Relaxed crystal structures

ZnAlAsS (I212121), relaxed in r2SCAN:
{"group": "I2_12_12_1", "cell": {"a": 5.635, "b": 5.61, "c": 10.787}, "sites": [["Zn", "4c", 0, 0.25, 0.1191], ["Al", "4c", 0, 0.25, 0.6267], ["As", "4b", 0.25, 0.5068, 0], ["S", "4a", 0.2646, 0, 0.25]]}
